Relaxed point defects in VNi5Zn2 (I4/mmm)

Each is one defect in a periodic cell, named by the atoms that it adds and removes. Nearby atoms may have rearranged, and its site needn't be the most stable one. Unless it was free, the lattice is the bulk crystal's, which may come from another functional.

One interstitial B atom (BNi10V2Zn4, net moment 1.1 μB), relaxed in r2SCAN with the lattice free:
17
Lattice="3.6226 3.6226 0 3.6239 -3.6239 0 -5.4358 5.4358 -7.1861" pbc="T T T"
B 0 3.615 -5.504
Ni 0.007 1.725 -5.429
Ni -1.889 3.621 -5.428
Ni 1.89 3.608 -5.429
Ni -0.006 5.504 -5.428
Zn 3.624 3.614 -3.57
Zn 1.812 1.803 -3.505
Zn 1.812 5.426 -3.54
Zn 0 3.615 -3.407
Ni 1.797 -0.031 -1.727
Ni -0.022 1.787 -1.727
Ni 3.646 1.818 -1.727
Ni 1.828 3.637 -1.727
Ni 1.812 1.803 -0.169
V 3.624 -0.009 -0.077
Ni 5.436 1.802 -0.01
V 3.624 3.614 -0.048

One interstitial C atom (CNi45V9Zn18), relaxed in r2SCAN with the lattice free:
73
Lattice="-5.3984 -5.4278 6.9548 -5.3984 5.4278 6.9548 -5.3984 5.4278 -6.9548" pbc="T T T"
Zn -7.194 3.602 -3.539
Ni -7.194 5.426 -1.844
Ni -7.194 1.781 -1.711
Ni -3.592 1.804 -1.681
Ni -9.009 3.585 -1.708
Ni -5.378 3.585 -1.708
Ni -9.009 7.266 -1.708
Ni -8.996 1.792 -0.007
Ni -5.391 1.792 -0.007
Ni -1.795 1.792 -0.007
V -7.194 3.46 -0.007
V -3.594 3.602 -0.007
Ni -9.061 5.426 -0.007
C -7.194 5.426 -0.007
Ni -8.998 -0.002 1.668
Ni -5.389 -0.002 1.668
Ni -1.795 -0.002 1.687
Ni -10.795 1.804 1.667
Ni -7.194 1.781 1.697
Ni -3.592 1.804 1.667
Ni -9.009 3.585 1.694
Ni -5.378 3.585 1.694
Ni -10.8 5.426 1.664
Ni -9.009 7.266 1.694
Ni -10.795 9.048 1.667
Ni -7.194 5.426 1.829
Zn -8.993 -1.805 3.441
Zn -5.394 -1.805 3.441
Zn -12.592 1.822 3.416
Zn -8.993 1.802 3.441
Zn -5.394 1.802 3.441
Zn -12.592 5.426 3.409
Zn -10.768 -0.002 3.489
Zn -7.194 -0.002 3.532
Zn -3.619 -0.002 3.489
Zn -10.792 3.622 3.5
Zn -7.194 3.602 3.525
Zn -9.017 5.426 3.452
Zn -10.792 7.229 3.5
Ni -10.777 1.839 5.247
Ni -12.592 3.643 5.243
Ni -5.396 -3.624 5.274
Ni -7.194 -1.818 5.281
Ni -8.985 -0.002 5.276
Ni -5.402 -0.002 5.276
Ni -7.194 1.814 5.281
Ni -8.991 3.62 5.274
Ni -5.396 3.62 5.274
Ni -14.396 5.426 5.273
Ni -10.787 5.426 5.273
Ni -7.194 5.426 5.254
V -5.395 -1.825 6.948
Ni -10.724 -0.002 6.948
Ni -7.194 -0.002 6.948
V -8.992 1.822 6.948
V -5.395 1.822 6.948
V -12.592 1.964 6.948
Ni -14.395 3.632 6.948
Ni -10.789 3.632 6.948
Ni -7.194 3.632 6.948
V -12.592 5.426 6.948
V -8.977 5.426 6.948
V -5.41 5.426 6.948
Ni -7.194 -1.818 8.614
Ni -8.985 -0.002 8.619
Ni -10.777 1.839 8.649
Ni -7.194 1.814 8.614
Ni -8.991 3.62 8.622
Ni -12.592 3.643 8.652
Zn -10.768 -0.002 10.407
Zn -8.993 -1.805 10.454
Zn -12.592 1.822 10.48
Zn -8.993 1.802 10.454

One interstitial Be atom (BeNi45V9Zn18), relaxed in r2SCAN with the lattice free:
73
Lattice="-5.4036 -5.4036 7.0066 -5.4036 5.4036 7.0066 -5.4036 5.4036 -7.0066" pbc="T T T"
Zn -5.404 5.399 -3.452
Zn -7.203 3.6 -3.3
Ni -7.203 1.776 -1.65
Ni -3.605 1.798 -1.688
Ni -9.026 3.6 -1.65
Ni -5.38 3.6 -1.65
Ni -7.203 5.423 -1.65
Ni -9.005 7.198 -1.688
Ni -9.009 1.794 0.004
Ni -5.397 1.794 0.004
V -10.811 3.6 0.007
V -7.203 3.6 0
Ni -9.009 5.406 0.004
Ni -8.995 0.006 1.679
Ni -5.411 0.006 1.679
Ni -1.799 0.154 1.731
Ni -10.797 1.808 1.679
Ni -7.203 1.804 1.683
Ni -3.609 1.808 1.679
Ni -8.998 3.6 1.683
Ni -5.408 3.6 1.683
Ni -10.797 5.392 1.679
Ni -7.203 5.395 1.683
Ni -8.995 7.193 1.679
Ni -10.649 9.003 1.731
Zn -9.009 1.794 3.447
Zn -5.397 1.794 3.447
Zn -9.009 5.406 3.447
Zn -8.975 -1.804 3.5
Zn -5.431 -1.804 3.5
Zn -7.203 -0.007 3.523
Zn -12.607 1.828 3.5
Zn -10.81 3.6 3.523
Zn -7.203 3.6 3.544
Zn -12.607 5.372 3.5
Zn -3.598 -0.005 3.554
Zn -10.808 7.205 3.554
Ni -5.398 -3.605 5.319
Ni -7.203 -1.804 5.321
Ni -9.008 -0.002 5.319
Ni -5.398 -0.002 5.319
Ni -7.203 1.749 5.266
Ni -10.805 1.794 5.319
Ni -12.607 3.6 5.321
Ni -9.054 3.6 5.266
Ni -5.352 3.6 5.266
Ni -14.408 5.405 5.319
Ni -10.805 5.405 5.319
Ni -7.203 5.45 5.266
Ni -7.203 3.6 6.69
Ni -7.203 -3.6 6.985
V -8.999 -1.804 7.014
Ni -10.801 0.002 7.01
Ni -7.203 -0.008 6.985
V -12.607 1.804 7.014
V -9.015 1.788 6.984
V -5.391 1.788 6.984
Ni -14.403 3.6 6.985
Ni -10.81 3.6 6.985
V -12.607 5.396 7.014
V -9.015 5.412 6.984
Be -7.203 3.6 8.586
Ni -7.203 -1.804 8.692
Ni -9.013 -0.012 8.685
Ni -7.203 1.642 8.737
Ni -10.815 1.79 8.685
Ni -12.607 3.6 8.692
Ni -9.161 3.6 8.737
Zn -9 -1.804 10.529
Zn -10.801 0.002 10.453
Zn -12.607 1.803 10.529
Zn -9.002 1.801 10.561
V -10.794 0.008 13.991

One interstitial O atom (Ni45OV9Zn18), relaxed in r2SCAN with the lattice free:
73
Lattice="-5.4162 -5.4048 6.9678 -5.4162 5.4048 6.9678 -5.4162 5.4048 -6.9678" pbc="T T T"
Zn -7.259 3.605 -3.489
Ni -7.225 1.805 -1.671
Ni -3.619 1.805 -1.671
Ni -9.031 3.605 -1.664
Ni -5.422 3.605 -1.687
Ni -7.225 5.405 -1.671
Ni -9.017 7.184 -1.71
V -7.22 0.003 0
V -3.624 0.003 0
Ni -9.037 1.797 0
Ni -5.422 1.815 0
Ni -1.807 1.797 0
V -7.214 3.605 0
V -3.63 3.605 0
Ni -9.037 5.413 0
Ni -5.422 5.396 0
Ni -9.017 0.027 1.71
Ni -5.422 0.009 1.674
Ni -1.827 0.027 1.71
Ni -10.838 1.817 1.689
Ni -7.225 1.805 1.671
Ni -3.619 1.805 1.671
Ni -9.031 3.605 1.665
Ni -5.422 3.605 1.688
Ni -10.838 5.393 1.689
Ni -7.225 5.405 1.671
Ni -9.017 7.184 1.71
Ni -10.838 9.01 1.885
Zn -5.422 -1.799 3.442
Zn -12.642 1.809 3.448
Zn -9.034 1.809 3.448
Zn -5.422 1.789 3.424
Zn -12.642 5.402 3.448
Zn -9.034 5.402 3.448
Zn -9.002 -1.799 3.479
Zn -10.838 0.017 3.545
Zn -7.226 -0.003 3.52
Zn -3.618 -0.003 3.52
Zn -10.838 3.605 3.526
Zn -7.259 3.605 3.49
Zn -10.838 7.194 3.545
Ni -5.422 3.605 5.084
Ni -5.422 -3.588 5.279
Ni -7.229 -1.799 5.303
Ni -9.035 0.001 5.297
Ni -5.422 -0.011 5.279
Ni -10.838 1.797 5.294
Ni -7.244 1.779 5.258
Ni -12.617 3.605 5.273
Ni -9.06 3.605 5.273
Ni -14.433 5.432 5.258
Ni -10.838 5.414 5.294
Ni -7.244 5.432 5.258
V -5.422 -5.275 6.968
V -5.422 -1.799 6.968
Ni -7.223 0.009 6.968
V -5.422 1.676 6.968
V -12.636 1.803 6.968
V -9.04 1.803 6.968
Ni -14.321 3.605 6.968
Ni -10.838 3.605 6.968
Ni -7.355 3.605 6.968
O -5.422 3.605 6.968
Ni -7.229 -1.799 8.633
Ni -9.035 0.001 8.639
Ni -10.838 1.797 8.642
Ni -7.244 1.779 8.678
Ni -12.617 3.605 8.663
Ni -9.06 3.605 8.663
Zn -10.838 0.017 10.391
Zn -9.002 -1.799 10.457
Zn -12.642 1.809 10.488
Zn -9.034 1.809 10.488

One interstitial N atom (NNi45V9Zn18), relaxed in r2SCAN with the lattice free:
73
Lattice="-5.4143 -5.4044 6.9608 -5.4143 5.4044 6.9608 -5.4143 5.4044 -6.9608" pbc="T T T"
Zn -7.222 3.568 -3.495
Zn -3.606 3.595 -3.512
Zn -5.404 5.395 -3.424
Ni -7.222 1.794 -1.669
Ni -3.645 1.811 -1.707
Ni -9.023 3.596 -1.673
Ni -5.421 3.596 -1.673
Ni -7.222 5.395 -1.69
Ni -9.023 7.194 -1.673
Ni -9.023 1.792 0
Ni -5.422 1.792 0
V -10.821 3.597 0
V -7.222 3.606 0
V -3.624 3.597 0
Ni -9.015 5.395 0
Ni -5.429 5.395 0
V -10.821 7.193 0
V -7.222 7.184 0
Ni -9.023 8.998 0
Ni -9.011 -0.009 1.695
Ni -5.434 -0.009 1.695
Ni -10.8 1.811 1.708
Ni -7.222 1.794 1.67
Ni -3.645 1.811 1.708
Ni -9.023 3.596 1.674
Ni -5.421 3.596 1.674
Ni -10.826 5.395 1.67
Ni -7.222 5.395 1.691
Ni -9.023 7.194 1.674
Ni -10.8 8.979 1.708
Ni -1.808 -0.009 1.844
Zn -5.425 -1.81 3.449
Zn -9.02 1.791 3.449
Zn -5.425 1.791 3.449
Zn -12.637 5.395 3.428
Zn -9.041 5.395 3.425
Zn -5.404 5.395 3.425
Zn -7.222 -0.009 3.534
Zn -3.626 -0.009 3.537
Zn -12.637 1.818 3.466
Zn -10.839 3.595 3.513
Zn -7.222 3.568 3.496
Zn -3.606 3.595 3.513
Zn -10.839 7.195 3.513
Ni -7.222 5.395 5.118
Ni -5.386 -3.593 5.253
Ni -7.222 -1.797 5.288
Ni -9.033 -0.009 5.292
Ni -5.411 -0.009 5.292
Ni -10.836 1.79 5.287
Ni -7.222 1.778 5.288
Ni -12.637 3.591 5.292
Ni -9.059 3.575 5.254
Ni -5.386 3.575 5.254
Ni -14.425 5.395 5.267
Ni -10.848 5.395 5.267
Ni -7.222 -3.541 6.961
Ni -7.222 -0.009 6.961
V -9.038 1.789 6.961
Ni -7.222 3.522 6.961
Ni -10.836 3.594 6.961
V -16.13 5.395 6.961
V -12.637 5.395 6.961
V -9.143 5.395 6.961
N -7.222 5.395 6.961
Ni -7.222 -1.797 8.635
Ni -9.033 -0.009 8.631
Ni -10.836 1.79 8.635
Ni -7.222 1.778 8.635
Ni -12.637 3.591 8.63
Ni -9.059 3.575 8.669
Zn -12.637 1.818 10.457
Zn -9.02 1.791 10.473
